Relaxed surfaces of AmFeC2 (Amm2)

Miller indices refer to the conventional cell with roughly a = 3.8 Å, b = 4.6 Å, c = 6.1 Å. A slab's termination, or an adsorbate's site, needn't be the most stable one. Unless it was free, the lattice is the bulk crystal's, which may come from another functional.

A (111) slab (3 Am, 6 C and 3 Fe atoms, net moment 15 μB), relaxed in RPBE with the first 4 atoms held:
12
Lattice="3.8175 0 0 1.0408 5.256 0 0 0 21.7034" pbc="T T F"
C 1.939 3.653 10.247
C 2.781 2.875 11.044
Am 2.798 0.134 11.159
Fe 0.861 2.472 11.456
C 1.934 1.202 8.092
C 2.836 0.269 8.458
Am 3.862 2.757 8.484
Fe 1.896 5.046 8.86
C 0.989 1.165 12.866
C 1.786 0.344 13.678
Am 2.803 2.896 13.696
Fe 3.658 0.031 13.948

A (111) slab (3 Am, 6 C and 3 Fe atoms, net moment 15 μB), relaxed in RPBE with the first 5 atoms held:
12
Lattice="3.8175 0 0 1.0408 5.256 0 0 0 21.7034" pbc="T T F"
C 1.934 1.202 6.842
C 2.836 0.269 7.208
Am 3.862 2.757 7.234
Fe 1.896 5.046 7.61
C 1.939 3.653 8.997
C 2.803 2.955 9.832
Am 2.768 0.22 9.86
Fe 0.853 2.607 10.344
C 1.022 1.229 11.674
C 1.819 0.321 12.384
Am 2.827 2.897 12.524
Fe 4.731 5.191 12.556

A (111) slab with N added as an adsorbate (6 Am, 12 C, 6 Fe and 1 N atoms, net moment 29 μB), relaxed in RPBE with the first 14 atoms held:
25
Lattice="-2.7766 5.256 0 -4.8583 -5.256 0 0 0 21.7034" pbc="T T F"
Fe -3.977 0.031 6.505
Fe -0.16 0.031 6.505
Am -5.873 -2.359 6.758
C -5.849 0.344 6.776
C -2.032 0.344 6.776
Am -4.832 2.896 6.758
C -3.869 -4.091 7.588
C -2.828 1.165 7.588
Fe -3.998 -2.784 8.997
Fe -2.957 2.472 8.997
Am -4.837 0.134 9.294
Am -1.019 0.134 9.294
C -5.895 -2.381 9.41
C -4.854 2.875 9.41
C -6.745 -1.609 10.202
C -2.921 -1.629 10.22
Fe -6.787 -0.181 11.55
Fe -2.954 -0.172 11.55
C -4.872 0.185 11.947
Am -4.837 -2.458 12.034
C -0.966 0.305 12.009
Am -3.788 2.774 12.036
C -1.886 1.206 12.4
C -5.652 1.069 12.668
N -2.98 -3.073 13.318
